Relaxed structures: Pbam PbZrO3(001) on I-42d CdSnAs2(100)

1 cell of PbZrO3(001) on 1 of CdSnAs2(100), with [100] along [010]; the film is strained by +4.1% and +1.6% in the plane and −1.6% along its normal. The learned potential PET-MAD placed the film on the substrate, for up to three pairs of terminations. DFT then relaxed up to 6 Å on each side of the interface, with the rest of the substrate held and the rest of the film rigid, and the same atoms of each slab alone.

The interface (32 As, 16 Cd, 72 O, 24 Pb, 16 Sn and 24 Zr atoms), relaxed in r2SCAN+rVV10:
184
Lattice="6.1211 0 0 0 11.989 0 0 0 64" pbc="T T F"
As 5.055 0.548 7.744
As 0.711 10.831 7.866
Sn 2.974 11.752 9.329
Sn 5.608 8.914 9.369
Cd 5.687 2.386 9.512
Cd 3.647 6.797 9.727
As 4.612 4.514 10.742
As 1.674 1.538 10.791
As 1.381 7.628 10.754
As 4.464 10.509 11.09
Cd 0.074 0.067 12.35
Sn 0.055 5.991 12.323
Sn 3.084 3.046 12.357
Cd 2.955 8.915 12.449
As 4.563 1.499 13.894
As 1.53 4.496 13.867
As 4.618 7.493 13.894
As 1.53 10.49 13.921
Sn 3.061 0 15.424
Cd 0 2.997 15.424
Cd 3.061 5.995 15.424
Sn 0 8.992 15.424
As 4.591 10.49 16.927
As 1.558 1.499 16.954
As 4.591 4.496 16.982
As 1.503 7.493 16.954
Cd 0 0 18.485
Sn 3.061 2.997 18.485
Sn 0 5.995 18.485
Cd 3.061 8.992 18.485
As 4.563 1.499 20.015
As 1.53 4.496 19.988
As 4.618 7.493 20.015
As 1.53 10.49 20.043
Sn 3.061 0 21.545
Cd 0 2.997 21.545
Cd 3.061 5.995 21.545
Sn 0 8.992 21.545
As 4.591 10.49 23.048
As 1.558 1.499 23.076
As 4.591 4.496 23.103
As 1.503 7.493 23.076
Cd 0 0 24.606
Sn 3.061 2.997 24.606
Sn 0 5.995 24.606
Cd 3.061 8.992 24.606
As 4.563 1.499 26.136
As 1.53 4.496 26.109
As 4.618 7.493 26.136
As 1.53 10.49 26.164
Cd 0.026 3.003 27.642
Cd 3.046 6.017 27.645
Sn 6.092 9.054 27.689
Sn 3.01 11.975 27.67
As 4.574 4.475 29.117
As 1.595 1.536 29.203
As 1.425 7.454 29.17
As 4.533 10.528 29.284
Cd 5.548 0.74 30.465
Cd 3.293 8.507 30.581
Sn 3.426 2.697 30.699
Sn 0.174 5.665 30.66
As 1.824 4.234 32.086
As 5.292 7.695 32.075
O 4.874 7.226 33.787
O 1.943 1.245 34.023
O 5.132 1.238 33.974
O 1.911 7.263 34.011
O 1.951 10.325 34.114
Zr 0.319 2.849 34.185
Zr 3.263 5.767 34.236
Zr 0.627 8.826 34.154
Zr 3.52 11.927 34.155
O 5.028 4.301 34.346
O 5.016 10.293 34.267
O 1.937 4.31 34.866
Pb 0.54 11.882 35.6
Pb 3.883 9.026 35.998
O 0.555 2.426 36.139
O 3.719 6.14 36.125
O 0.152 8.523 36.07
O 3.387 11.913 36.073
Pb 0.068 5.676 36.175
Pb 3.1 2.911 36.279
O 2.066 4.215 37.92
O 5.114 4.351 37.877
O 4.82 10.156 37.929
O 1.814 10.357 37.98
Zr 0.506 8.842 38.137
Zr 0.224 2.712 38.178
Zr 3.322 5.872 38.167
Zr 3.501 11.752 38.155
O 1.869 7.276 38.304
O 4.934 1.277 38.368
O 1.916 1.291 38.489
O 4.971 7.286 38.487
Pb 3.038 2.77 40.155
O 0.579 3.135 40.155
O 3.638 5.437 40.155
Pb 6.096 5.803 40.156
Pb 3.853 8.771 40.153
O 0.189 9.127 40.155
O 3.25 11.437 40.154
Pb 0.792 11.793 40.154
O 1.913 1.289 41.82
O 4.971 7.286 41.823
O 4.972 1.293 42.012
O 1.908 7.28 42.011
Zr 0.28 2.761 42.168
Zr 3.338 5.813 42.167
Zr 0.487 8.756 42.168
Zr 3.548 11.807 42.168
O 2.088 4.188 42.404
O 5.149 4.385 42.404
O 4.802 10.186 42.403
O 1.741 10.378 42.403
O 3.128 0.091 44.187
O 0.7 2.487 44.186
Pb 3.089 2.898 44.187
Pb 0.028 5.677 44.183
O 3.76 6.086 44.185
O 0.067 8.484 44.185
Pb 3.799 8.891 44.186
Pb 0.742 11.673 44.186
O 2.09 4.188 45.968
O 5.149 4.386 45.966
O 4.798 10.182 45.969
O 1.737 10.381 45.97
Zr 0.279 2.762 46.204
Zr 3.341 5.813 46.204
Zr 0.487 8.754 46.204
Zr 3.548 11.809 46.204
O 4.974 1.292 46.362
O 1.91 7.281 46.358
O 4.971 7.286 46.549
O 1.916 1.291 46.551
Pb 3.038 2.77 48.218
O 0.579 3.135 48.217
O 3.638 5.437 48.217
Pb 6.096 5.803 48.219
Pb 3.853 8.771 48.216
O 0.189 9.127 48.217
O 3.25 11.437 48.217
Pb 0.792 11.793 48.216
O 1.913 1.289 49.883
O 4.971 7.286 49.886
O 4.972 1.293 50.074
O 1.908 7.28 50.073
Zr 0.28 2.761 50.23
Zr 3.338 5.813 50.23
Zr 0.487 8.756 50.231
Zr 3.548 11.807 50.23
O 2.088 4.188 50.467
O 5.149 4.385 50.467
O 4.802 10.186 50.466
O 1.741 10.378 50.466
Pb 3.067 2.935 52.236
Pb 0.002 5.643 52.235
Pb 3.82 8.933 52.239
Pb 0.763 11.636 52.239
O 0.706 2.595 52.259
O 3.763 5.972 52.259
O 0.063 8.592 52.259
O 3.127 11.969 52.26
O 2.287 4.095 54.131
O 5.35 4.476 54.129
O 4.603 10.093 54.13
O 1.543 10.467 54.128
Zr 0.32 2.677 54.322
Zr 3.379 5.897 54.322
Zr 0.445 8.671 54.323
Zr 3.505 11.892 54.324
O 1.912 1.286 54.549
O 4.97 1.294 54.457
O 1.909 7.281 54.455
O 4.971 7.285 54.547
Pb 2.935 3.092 56.208
O 0.661 3.277 56.248
O 3.722 5.297 56.247
Pb 5.993 5.48 56.204
Pb 3.953 9.087 56.207
O 0.106 9.274 56.249
Pb 0.894 11.474 56.209
O 3.165 11.289 56.25

The strained slab of Pbam PbZrO3(001) alone (72 O, 24 Pb and 24 Zr atoms), relaxed in r2SCAN+rVV10:
120
Lattice="6.1211 0 0 0 11.989 0 0 0 35.84" pbc="T T F"
O 4.932 7.325 6.744
O 1.868 1.202 6.751
O 5.05 1.306 6.828
O 1.987 7.219 6.828
Zr 3.522 0.013 7.011
Zr 0.464 8.516 7.013
Zr 0.43 2.781 7.067
O 2.091 4.193 7.137
O 5.147 4.334 7.129
Zr 3.498 5.764 7.067
O 1.884 10.208 7.096
O 4.947 10.312 7.097
Pb 3.606 8.949 8.445
Pb 0.537 11.592 8.419
O 3.322 0.039 8.919
O 0.253 8.479 8.921
O 0.622 2.568 8.973
O 3.69 5.963 8.975
Pb 3.172 2.976 9.088
Pb 0.12 5.567 9.113
O 2.064 4.216 10.726
O 5.129 4.316 10.737
O 4.839 10.167 10.782
O 1.784 10.346 10.787
Zr 0.237 2.638 11.042
Zr 3.297 5.89 11.043
Zr 0.434 8.845 10.973
Zr 3.495 11.678 10.974
O 4.901 1.276 11.173
O 1.832 7.247 11.165
O 1.899 1.266 11.338
O 4.954 7.262 11.336
Pb 3.02 2.746 13.004
O 0.561 3.111 13.004
O 3.62 5.413 13.004
Pb 6.079 5.779 13.005
Pb 3.835 8.747 13.002
O 0.172 9.102 13.003
O 3.233 11.413 13.003
Pb 0.774 11.769 13.002
O 1.896 1.265 14.669
O 4.954 7.262 14.672
O 4.954 1.269 14.861
O 1.891 7.256 14.859
Zr 0.263 2.737 15.017
Zr 3.321 5.789 15.016
Zr 0.47 8.732 15.017
Zr 3.53 11.783 15.017
O 2.071 4.164 15.253
O 5.132 4.361 15.253
O 4.785 10.161 15.252
O 1.724 10.354 15.252
O 3.111 0.067 17.035
O 0.682 2.463 17.035
Pb 3.072 2.874 17.036
Pb 0.011 5.653 17.032
O 3.742 6.062 17.034
O 0.05 8.46 17.034
Pb 3.782 8.867 17.035
Pb 0.725 11.649 17.035
O 2.073 4.163 18.817
O 5.132 4.362 18.815
O 4.781 10.158 18.818
O 1.72 10.357 18.819
Zr 0.262 2.738 19.053
Zr 3.324 5.789 19.053
Zr 0.47 8.73 19.053
Zr 3.531 11.785 19.053
O 4.957 1.268 19.211
O 1.893 7.256 19.207
O 1.899 1.266 19.4
O 4.954 7.262 19.398
Pb 3.02 2.746 21.067
O 0.561 3.111 21.066
O 3.62 5.413 21.066
Pb 6.079 5.779 21.068
Pb 3.835 8.747 21.065
O 0.172 9.102 21.066
O 3.233 11.413 21.066
Pb 0.774 11.769 21.065
O 1.896 1.265 22.732
O 4.954 7.262 22.735
O 4.954 1.269 22.923
O 1.891 7.256 22.922
Zr 0.263 2.737 23.079
Zr 3.321 5.789 23.079
Zr 0.47 8.732 23.079
Zr 3.53 11.783 23.079
O 2.071 4.164 23.315
O 5.132 4.361 23.316
O 4.785 10.161 23.314
O 1.724 10.354 23.315
O 0.689 2.571 25.108
Pb 3.05 2.911 25.085
Pb 6.106 5.619 25.084
O 3.745 5.948 25.108
O 0.046 8.568 25.108
Pb 3.803 8.909 25.087
Pb 0.746 11.612 25.087
O 3.11 11.945 25.109
O 2.27 4.071 26.98
O 5.332 4.451 26.978
O 4.585 10.069 26.979
O 1.526 10.443 26.977
Zr 0.302 2.653 27.171
Zr 3.361 5.873 27.171
Zr 0.427 8.647 27.172
Zr 3.488 11.868 27.173
O 4.953 1.27 27.306
O 1.892 7.256 27.303
O 1.894 1.262 27.398
O 4.954 7.26 27.396
Pb 2.917 3.068 29.056
O 0.644 3.253 29.097
O 3.705 5.272 29.096
Pb 5.976 5.456 29.053
Pb 3.936 9.063 29.056
O 0.089 9.25 29.098
O 3.148 11.265 29.099
Pb 0.877 11.45 29.058

The interface (32 As, 16 Cd, 72 O, 24 Pb, 16 Sn and 24 Zr atoms), relaxed in r2SCAN+rVV10:
184
Lattice="6.1211 0 0 0 11.989 0 0 0 61.44" pbc="T T F"
As 5.055 0.548 6.579
As 0.711 10.831 6.701
Sn 5.608 8.914 8.204
Sn 2.974 11.752 8.164
Cd 5.687 2.386 8.347
Cd 3.647 6.797 8.562
As 1.674 1.538 9.626
As 4.612 4.514 9.577
As 1.381 7.628 9.589
As 4.464 10.509 9.925
Cd 0.074 0.067 11.185
Sn 3.084 3.046 11.192
Sn 0.055 5.991 11.158
Cd 2.955 8.915 11.284
As 4.563 1.499 12.729
As 1.53 4.496 12.701
As 4.618 7.493 12.729
As 1.53 10.49 12.757
Sn 3.061 0 14.259
Cd 0 2.997 14.259
Cd 3.061 5.995 14.259
Sn 0 8.992 14.259
As 1.558 1.499 15.79
As 4.591 4.496 15.817
As 1.503 7.493 15.79
As 4.591 10.49 15.762
Cd 0 0 17.32
Sn 3.061 2.997 17.32
Sn 0 5.995 17.32
Cd 3.061 8.992 17.32
As 1.53 4.496 18.823
As 4.563 1.499 18.85
As 4.618 7.493 18.85
As 1.53 10.49 18.878
Sn 3.061 0 20.38
Cd 0 2.997 20.38
Cd 3.061 5.995 20.38
Sn 0 8.992 20.38
As 1.558 1.499 21.911
As 4.591 4.496 21.938
As 1.503 7.493 21.911
As 4.591 10.49 21.883
Cd 0 0 23.441
Sn 3.061 2.997 23.441
Sn 0 5.995 23.441
Cd 3.061 8.992 23.441
As 1.53 4.496 24.944
As 4.563 1.499 24.971
As 4.618 7.493 24.971
As 1.53 10.49 24.999
Cd 0.076 2.936 26.463
Cd 2.999 6.069 26.453
Sn 6.079 9.079 26.528
Sn 3.016 11.969 26.528
As 4.583 4.495 27.803
As 1.444 7.519 28.025
As 1.521 1.44 28.076
As 4.633 10.642 28.167
Sn 3.44 2.696 29.346
Cd 3.355 8.638 29.347
Sn 0.175 5.637 29.366
Cd 5.571 0.815 29.716
As 1.802 4.156 30.734
As 5.308 7.62 30.836
O 5.269 0.962 32.124
O 2.162 1.183 32.624
O 2.009 7.013 32.639
O 4.897 7.054 32.552
O 2.35 10.087 32.596
Zr 0.387 2.551 32.731
Zr 3.464 5.429 32.74
Zr 0.917 8.692 32.727
Zr 3.572 11.809 32.705
O 5.002 4.001 32.789
O 5.32 10.076 32.973
O 1.966 4.03 33.453
Pb 4.086 8.643 34.34
O 3.86 11.887 34.646
O 0.386 2.181 34.683
Pb 0.787 5.556 34.739
O 3.486 5.837 34.697
O 0.468 8.345 34.665
Pb 0.195 11.492 34.718
Pb 3.253 2.683 34.834
O 1.97 4.077 36.38
O 5.165 10.114 36.372
O 5.045 4.057 36.577
O 2.059 10.086 36.581
Zr 0.372 2.607 36.717
Zr 3.662 5.613 36.72
Zr 0.623 8.615 36.714
Zr 3.504 11.519 36.718
O 2.223 1.168 36.884
O 5.253 0.979 37.012
O 1.888 6.977 36.956
O 4.98 7.153 36.967
Pb 3.213 2.457 38.725
O 0.823 2.865 38.727
O 3.251 5.264 38.727
Pb 0.863 5.67 38.727
Pb 3.926 8.452 38.728
O 0.192 8.859 38.728
O 3.884 11.256 38.728
Pb 0.153 11.666 38.728
O 5.274 0.967 40.509
O 2.212 1.165 40.508
O 1.862 6.962 40.511
O 4.922 7.161 40.512
Zr 0.404 2.593 40.745
Zr 3.671 5.534 40.746
Zr 0.611 8.588 40.745
Zr 3.464 11.53 40.746
O 5.094 4.06 40.9
O 2.037 10.06 40.904
O 2.034 4.066 41.091
O 5.1 10.059 41.093
O 0.701 2.217 42.759
Pb 3.159 2.583 42.76
Pb 0.916 5.551 42.757
O 3.373 5.906 42.759
O 0.314 8.216 42.758
Pb 3.976 8.572 42.758
Pb 0.101 11.539 42.759
O 3.763 11.904 42.759
O 2.035 4.066 44.427
O 5.098 10.057 44.424
O 5.093 4.059 44.614
O 2.035 10.062 44.616
Zr 0.402 2.592 44.771
Zr 3.671 5.536 44.772
Zr 0.611 8.587 44.772
Zr 3.464 11.529 44.772
O 5.272 0.968 45.008
O 2.212 1.165 45.008
O 1.866 6.965 45.007
O 4.926 7.158 45.007
Pb 3.213 2.457 46.787
O 0.823 2.865 46.789
O 3.251 5.264 46.789
Pb 0.863 5.67 46.79
Pb 3.926 8.452 46.79
O 0.192 8.859 46.791
O 3.884 11.256 46.79
Pb 0.153 11.666 46.791
O 5.274 0.967 48.572
O 2.212 1.165 48.57
O 1.862 6.962 48.573
O 4.922 7.161 48.574
Zr 0.404 2.593 48.808
Zr 3.671 5.534 48.808
Zr 0.611 8.588 48.808
Zr 3.464 11.53 48.808
O 5.094 4.06 48.962
O 2.037 10.06 48.966
O 2.034 4.066 49.153
O 5.1 10.059 49.155
O 0.689 2.219 50.827
Pb 3.127 2.59 50.813
Pb 0.942 5.549 50.802
O 3.388 5.895 50.828
O 0.33 8.224 50.828
Pb 4.003 8.584 50.802
Pb 0.069 11.538 50.815
O 3.751 11.899 50.827
O 2.02 4.07 52.38
O 5.083 10.046 52.38
O 5.085 4.05 52.803
O 2.032 10.066 52.801
Zr 0.412 2.568 52.865
Zr 3.655 5.561 52.868
Zr 0.597 8.563 52.867
Zr 3.475 11.556 52.866
O 5.372 0.872 53.104
O 2.311 1.258 53.105
O 1.784 6.889 53.108
O 4.848 7.228 53.114
Pb 3.144 2.688 54.85
O 0.953 3.079 54.788
O 3.114 5.032 54.786
Pb 0.923 5.427 54.829
Pb 3.988 8.694 54.828
O 0.058 9.095 54.787
O 4.011 11.044 54.789
Pb 0.082 11.436 54.855

The strained slab of Pbam PbZrO3(001) alone (72 O, 24 Pb and 24 Zr atoms), relaxed in r2SCAN+rVV10:
120
Lattice="6.1211 0 0 0 11.989 0 0 0 35.84" pbc="T T F"
O 5.149 1.035 6.712
O 2.088 1.088 6.713
O 5.272 4.117 6.896
O 2.101 7.03 6.893
O 5.162 7.082 6.892
O 2.211 9.995 6.896
Zr 0.497 2.378 6.997
O 2.077 4.088 7.011
Zr 3.659 5.42 7
Zr 0.597 8.693 6.999
O 5.135 10.023 7.008
Zr 3.558 11.734 6.997
Pb 0.616 5.589 8.242
Pb 3.675 8.525 8.242
O 0.653 2.316 8.935
O 3.648 5.619 8.911
O 0.585 8.493 8.911
O 3.715 11.797 8.935
Pb 3.215 2.626 9.24
Pb 0.155 11.49 9.244
O 2.047 4.028 10.707
O 5.108 10.086 10.708
O 4.967 3.974 10.909
O 1.907 10.14 10.908
Zr 0.381 2.706 10.991
Zr 3.589 5.602 10.978
Zr 0.529 8.513 10.977
Zr 3.443 11.409 10.991
O 5.404 0.923 11.109
O 2.343 1.202 11.107
O 1.933 7.008 11.25
O 4.995 7.106 11.251
Pb 3.211 2.453 12.998
O 0.821 2.862 13
O 3.249 5.26 13
Pb 0.861 5.667 13
Pb 3.924 8.449 13
O 0.19 8.856 13.001
O 3.882 11.252 13
Pb 0.15 11.663 13.001
O 5.272 0.963 14.782
O 2.21 1.161 14.78
O 1.86 6.958 14.783
O 4.92 7.157 14.785
Zr 0.402 2.589 15.018
Zr 3.669 5.53 15.018
Zr 0.609 8.585 15.018
Zr 3.462 11.527 15.018
O 5.092 4.056 15.173
O 2.035 10.057 15.176
O 2.032 4.062 15.364
O 5.098 10.055 15.366
O 0.699 2.213 17.031
Pb 3.157 2.579 17.033
Pb 0.914 5.547 17.03
O 3.371 5.902 17.031
O 0.311 8.213 17.031
Pb 3.974 8.569 17.03
Pb 0.099 11.535 17.032
O 3.761 11.9 17.031
O 2.033 4.062 18.7
O 5.096 10.054 18.697
O 5.091 4.056 18.887
O 2.033 10.058 18.889
Zr 0.4 2.589 19.044
Zr 3.669 5.532 19.045
Zr 0.609 8.583 19.045
Zr 3.462 11.526 19.045
O 5.27 0.964 19.281
O 2.21 1.161 19.281
O 1.864 6.961 19.28
O 4.924 7.154 19.28
Pb 3.211 2.453 21.06
O 0.821 2.862 21.062
O 3.249 5.26 21.062
Pb 0.861 5.667 21.063
Pb 3.924 8.449 21.063
O 0.19 8.856 21.063
O 3.882 11.252 21.063
Pb 0.15 11.663 21.064
O 5.272 0.963 22.845
O 2.21 1.161 22.843
O 1.86 6.958 22.846
O 4.92 7.157 22.847
Zr 0.402 2.589 23.081
Zr 3.669 5.53 23.081
Zr 0.609 8.585 23.081
Zr 3.462 11.527 23.081
O 5.092 4.056 23.235
O 2.035 10.057 23.239
O 2.032 4.062 23.426
O 5.098 10.055 23.428
O 0.686 2.216 25.1
Pb 3.125 2.586 25.085
Pb 0.94 5.545 25.075
O 3.386 5.891 25.101
O 0.328 8.22 25.101
Pb 4.001 8.58 25.075
Pb 0.067 11.534 25.088
O 3.749 11.895 25.1
O 2.018 4.067 26.653
O 5.081 10.043 26.653
Zr 0.41 2.564 27.138
O 5.082 4.046 27.076
Zr 3.653 5.558 27.141
Zr 0.595 8.559 27.14
O 2.03 10.062 27.074
Zr 3.473 11.553 27.139
O 5.37 0.868 27.377
O 2.309 1.254 27.378
O 1.782 6.885 27.381
O 4.846 7.224 27.386
Pb 3.142 2.684 29.122
O 0.951 3.075 29.061
O 3.112 5.028 29.058
Pb 0.921 5.424 29.102
Pb 3.986 8.691 29.101
O 0.056 9.091 29.06
O 4.009 11.041 29.062
Pb 0.08 11.432 29.128

The interface (32 As, 16 Cd, 72 O, 24 Pb, 16 Sn and 24 Zr atoms), relaxed in r2SCAN+rVV10:
184
Lattice="6.1211 0 0 0 11.989 0 0 0 61.44" pbc="T T F"
As 5.055 0.548 6.808
As 0.711 10.831 6.93
Sn 5.608 8.914 8.433
Sn 2.974 11.752 8.393
Cd 5.687 2.386 8.576
Cd 3.647 6.797 8.791
As 4.612 4.514 9.806
As 1.381 7.628 9.818
As 1.674 1.538 9.855
As 4.464 10.509 10.154
Cd 0.074 0.067 11.414
Sn 3.084 3.046 11.421
Sn 0.055 5.991 11.387
Cd 2.955 8.915 11.513
As 1.53 4.496 12.931
As 4.563 1.499 12.958
As 4.618 7.493 12.958
As 1.53 10.49 12.986
Sn 3.061 0 14.488
Cd 0 2.997 14.488
Cd 3.061 5.995 14.488
Sn 0 8.992 14.488
As 1.558 1.499 16.019
As 4.591 4.496 16.046
As 1.503 7.493 16.019
As 4.591 10.49 15.991
Cd 0 0 17.549
Sn 3.061 2.997 17.549
Sn 0 5.995 17.549
Cd 3.061 8.992 17.549
As 4.563 1.499 19.079
As 1.53 4.496 19.052
As 4.618 7.493 19.079
As 1.53 10.49 19.107
Sn 3.061 0 20.609
Cd 0 2.997 20.609
Cd 3.061 5.995 20.609
Sn 0 8.992 20.609
As 1.558 1.499 22.14
As 1.503 7.493 22.14
As 4.591 10.49 22.112
As 4.591 4.496 22.167
Cd 0 0 23.67
Sn 3.061 2.997 23.67
Sn 0 5.995 23.67
Cd 3.061 8.992 23.67
As 4.563 1.499 25.2
As 1.53 4.496 25.173
As 4.618 7.493 25.2
As 1.53 10.49 25.228
Cd 2.893 6.197 26.646
Cd 0.164 2.831 26.662
Sn 6.065 9.098 26.788
Sn 3.041 11.936 26.769
As 4.563 4.51 27.708
As 1.613 1.439 28.348
As 1.578 7.729 28.303
As 4.577 10.585 28.489
Sn 0.23 5.684 29.163
Sn 3.524 2.894 29.477
Cd 5.604 0.794 29.896
Cd 3.342 8.717 30.107
As 1.516 4.059 30.699
As 4.714 6.529 30.989
Pb 0.076 9.452 32.084
Pb 2.948 0.262 32.167
O 5.252 0.517 32.214
O 2.284 9.17 32.168
O 5.88 7.088 32.336
Pb 5.122 3.192 32.512
Pb 2.243 6.142 32.509
O 2.884 2.492 32.551
O 3.984 4.844 33.98
O 0.922 4.756 34.08
O 0.633 10.519 34.064
O 3.67 11.051 34.099
Zr 2.593 9.25 34.243
Zr 5.602 0.267 34.28
Zr 2.294 3.2 34.341
Zr 5.419 6.325 34.329
O 0.962 1.658 34.499
O 4.079 7.891 34.489
O 4.163 1.84 34.744
O 1.024 7.742 34.664
Pb 2.898 0.21 36.303
O 2.69 3.585 36.322
O 5.689 5.998 36.298
Pb 5.962 9.275 36.272
O 2.309 9.635 36.295
O 5.356 11.854 36.315
Pb 5.124 3.196 36.399
Pb 2.062 6.33 36.36
O 4.011 1.766 37.981
O 0.948 7.763 37.984
O 0.948 1.77 38.173
O 4.006 7.756 38.172
Zr 5.645 0.295 38.329
Zr 2.377 3.237 38.329
Zr 5.436 6.29 38.328
Zr 2.584 9.233 38.329
O 4.186 4.665 38.565
O 1.126 4.862 38.565
O 0.779 10.662 38.564
O 3.839 10.855 38.564
Pb 2.839 0.161 40.347
O 5.226 0.568 40.348
O 2.797 2.964 40.347
Pb 5.187 3.375 40.348
Pb 2.126 6.154 40.344
O 5.857 6.563 40.346
O 2.164 8.961 40.346
Pb 5.897 9.367 40.347
O 4.187 4.664 42.129
O 1.125 4.862 42.127
O 0.775 10.659 42.13
O 3.835 10.858 42.131
Zr 5.646 0.297 42.365
Zr 2.377 3.238 42.365
Zr 5.438 6.29 42.365
Zr 2.584 9.231 42.365
O 0.95 1.768 42.523
O 4.008 7.757 42.52
O 4.013 1.767 42.712
O 0.947 7.763 42.71
Pb 2.889 0.281 44.377
Pb 5.135 3.247 44.379
O 2.676 3.612 44.378
O 5.735 5.914 44.378
Pb 2.073 6.28 44.38
Pb 5.95 9.248 44.377
O 2.287 9.603 44.378
O 5.348 11.914 44.378
O 4.011 1.766 46.044
O 0.948 7.763 46.047
O 0.948 1.77 46.235
O 4.006 7.756 46.234
Zr 5.645 0.295 46.392
Zr 2.377 3.237 46.391
Zr 5.436 6.29 46.391
Zr 2.584 9.233 46.392
O 4.186 4.665 46.628
O 1.126 4.862 46.628
O 0.779 10.662 46.627
O 3.839 10.855 46.627
Pb 2.839 0.161 48.41
O 5.226 0.568 48.41
O 2.797 2.964 48.41
Pb 5.187 3.375 48.41
Pb 2.126 6.154 48.407
O 5.857 6.563 48.409
O 2.164 8.961 48.409
Pb 5.897 9.367 48.41
O 4.187 4.664 50.191
O 1.125 4.862 50.19
O 0.775 10.659 50.193
O 3.835 10.858 50.194
Zr 5.651 0.289 50.416
Zr 2.376 3.256 50.415
Zr 5.434 6.28 50.415
Zr 2.586 9.244 50.416
O 0.959 1.764 50.516
O 4.01 7.762 50.514
O 4.015 1.763 50.867
O 0.947 7.764 50.866
O 5.548 0.016 52.478
O 2.475 3.496 52.48
O 5.532 6.017 52.477
O 2.482 9.502 52.479
Pb 2.834 0.452 52.61
Pb 5.894 9.093 52.622
Pb 5.192 3.103 52.659
Pb 2.129 6.439 52.65
O 4.013 1.759 54.142
O 0.938 7.76 54.142
Zr 5.721 0.139 54.393
O 0.94 1.772 54.45
Zr 2.29 3.389 54.395
Zr 5.35 6.144 54.39
O 3.995 7.751 54.446
Zr 2.661 9.396 54.395
O 3.985 4.681 54.623
O 0.922 4.841 54.624
O 0.98 10.682 54.637
O 4.043 10.828 54.64

The strained slab of Pbam PbZrO3(001) alone (72 O, 24 Pb and 24 Zr atoms), relaxed in r2SCAN+rVV10:
120
Lattice="6.1211 0 0 0 11.989 0 0 0 35.84" pbc="T T F"
Pb 2.888 0.43 6.803
O 5.091 0.799 6.816
O 2.934 2.769 6.814
Pb 5.136 3.136 6.788
Pb 2.075 6.417 6.791
O 5.992 6.783 6.815
O 2.027 8.752 6.816
Pb 5.946 9.123 6.801
O 4.291 4.577 8.514
O 1.228 4.97 8.513
O 0.688 10.585 8.51
O 3.751 10.95 8.508
Zr 5.632 0.28 8.726
Zr 2.394 3.278 8.726
Zr 5.452 6.274 8.727
Zr 2.569 9.272 8.726
O 0.949 1.783 8.772
O 4.001 7.762 8.772
O 4.003 1.769 9.185
O 0.939 7.777 9.185
Pb 2.927 0.298 10.796
Pb 5.099 3.263 10.791
O 2.676 3.611 10.767
O 5.734 5.936 10.768
Pb 2.036 6.291 10.792
Pb 5.987 9.257 10.796
O 2.289 9.6 10.767
O 5.352 11.936 10.767
O 4.012 1.776 12.439
O 0.949 7.774 12.442
O 0.95 1.781 12.631
O 4.007 7.767 12.63
Zr 5.647 0.306 12.787
Zr 2.379 3.248 12.787
Zr 5.437 6.301 12.786
Zr 2.586 9.244 12.787
O 4.187 4.676 13.023
O 1.127 4.873 13.023
O 0.78 10.673 13.022
O 3.84 10.866 13.022
Pb 2.841 0.171 14.805
O 5.227 0.578 14.806
O 2.799 2.975 14.805
Pb 5.188 3.385 14.806
Pb 2.127 6.165 14.802
O 5.859 6.574 14.805
O 2.166 8.972 14.805
Pb 5.898 9.378 14.805
O 4.189 4.675 16.587
O 1.127 4.873 16.585
O 0.776 10.67 16.588
O 3.836 10.869 16.59
Zr 5.647 0.307 16.823
Zr 2.378 3.249 16.823
Zr 5.44 6.301 16.823
Zr 2.586 9.242 16.823
O 0.952 1.779 16.981
O 4.009 7.768 16.977
O 4.015 1.778 17.17
O 0.949 7.774 17.168
Pb 2.891 0.291 18.835
Pb 5.136 3.258 18.837
O 2.678 3.623 18.836
O 5.737 5.925 18.836
Pb 2.074 6.291 18.838
Pb 5.952 9.259 18.835
O 2.288 9.614 18.836
O 5.349 11.924 18.836
O 4.012 1.776 20.502
O 0.949 7.774 20.505
O 0.95 1.781 20.694
O 4.007 7.767 20.692
Zr 5.647 0.306 20.849
Zr 2.379 3.248 20.849
Zr 5.437 6.301 20.849
Zr 2.586 9.244 20.85
O 4.187 4.676 21.086
O 1.127 4.873 21.086
O 0.78 10.673 21.085
O 3.84 10.866 21.085
Pb 2.841 0.171 22.868
O 5.227 0.578 22.868
O 2.799 2.975 22.868
Pb 5.188 3.385 22.869
Pb 2.127 6.165 22.865
O 5.859 6.574 22.867
O 2.166 8.972 22.867
Pb 5.898 9.378 22.867
O 4.189 4.675 24.649
O 1.127 4.873 24.648
O 0.776 10.67 24.651
O 3.836 10.869 24.652
Zr 5.652 0.3 24.874
Zr 2.377 3.267 24.873
Zr 5.435 6.291 24.873
Zr 2.587 9.255 24.874
O 0.96 1.775 24.974
O 4.012 7.773 24.972
O 4.017 1.774 25.325
O 0.948 7.775 25.324
O 5.549 0.027 26.936
O 2.477 3.506 26.939
O 5.533 6.028 26.936
O 2.483 9.513 26.937
Pb 2.835 0.463 27.068
Pb 5.194 3.113 27.117
Pb 2.13 6.45 27.108
Pb 5.896 9.104 27.08
O 4.014 1.769 28.6
O 0.94 7.771 28.6
Zr 5.352 6.155 28.848
Zr 5.723 0.15 28.851
O 0.942 1.782 28.908
Zr 2.292 3.399 28.853
O 3.997 7.762 28.904
Zr 2.663 9.406 28.853
O 3.986 4.691 29.081
O 0.924 4.852 29.082
O 0.981 10.693 29.095
O 4.045 10.838 29.098
